Relaxed point defects in BaRbTaPdO6 (F-43m)

Each is one defect in a periodic cell, named by the atoms that it adds and removes. Nearby atoms may have rearranged, and its site needn't be the most stable one. Unless it was free, the lattice is the bulk crystal's, which may come from another functional.

One O vacancy (Ba8O47Pd8Rb8Ta8), relaxed in r2SCAN+rVV10:
79
Lattice="-8.0156 8.0156 0 8.0156 0 8.0156 0 8.0156 -8.0156" pbc="T T T"
Ta -4.028 12.041 -8.011
O 0.062 8.019 -6.076
Rb -2.033 10.036 -5.996
O -4.015 12.026 -6.026
Rb -6.023 14.016 -6
O -0.016 5.992 -4.013
Ta -4.028 8.02 -3.991
O -2.033 8.013 -4.01
Pd -0.002 8.015 -4.011
O 2.003 8.016 -3.998
Ta 3.987 8.011 -4.025
O -4.015 10.005 -4.005
O -0.017 10.038 -4.01
O -6.041 12.023 -4.008
Pd -4.019 12.023 -4.008
O -2.003 12.023 -4.008
Ta -0.035 12.023 -4.008
O -4.015 14.041 -4.011
O -0.016 4.002 -2.023
Rb -2.023 6.039 -1.976
Ba 2.005 6.013 -2.002
O -4.094 8.009 -2.043
O 0.036 8.014 -2.009
O 3.995 8.017 -2.024
Rb -6.023 10.031 -2.015
Ba -2.027 9.978 -1.963
Rb 1.999 10.023 -2.007
O -4.015 12.021 -1.99
O -0.017 12.026 -2.023
Rb -2.033 14.011 -2.02
O 0.062 1.94 0.004
O -2.033 4.006 -0.003
Pd -0.002 4.005 0
O 2.003 4.018 0.001
Ta 3.987 3.991 -0.004
O -4.094 5.973 -0.007
O 0.036 6.007 -0.002
O 3.995 5.991 0.001
Pd -4.169 8.016 0
O -1.822 8.016 0
Ta 0.009 8.016 0
O 2.023 8.016 0
Pd 3.956 8.016 0
O 5.99 8.016 0
Ta 7.802 8.016 0
O 0.036 10.025 0.002
O 3.995 10.04 -0.001
O -4.094 10.058 0.007
O -2.033 12.026 0.003
Pd -0.002 12.027 0
O 2.003 12.013 -0.001
O 0.062 14.091 -0.004
Ba 2.005 2.043 2.043
O -0.017 4.005 2.023
O 3.999 4.01 1.991
Rb 1.999 6.008 2.007
Ba 5.958 5.972 2.044
Ba -2.027 6.053 1.963
O -4.094 8.022 2.043
O 0.036 8.017 2.009
O 3.995 8.015 2.024
Rb -2.023 9.992 1.976
Ba 2.005 10.018 2.002
O -0.016 12.029 2.023
O 3.999 1.991 4.01
O 1.969 4.008 4.008
Pd 3.994 4.008 4.008
O 6.017 4.008 4.008
Ta 8.009 4.008 4.008
O -0.017 5.993 4.01
O 3.999 6.025 4.005
O -2.033 8.018 4.01
Pd -0.002 8.016 4.011
O 2.003 8.015 3.998
O -0.016 10.039 4.013
Ba 5.958 2.044 5.972
O 3.999 4.005 6.025
Ba 2.005 5.973 5.973
O 0.062 8.012 6.076
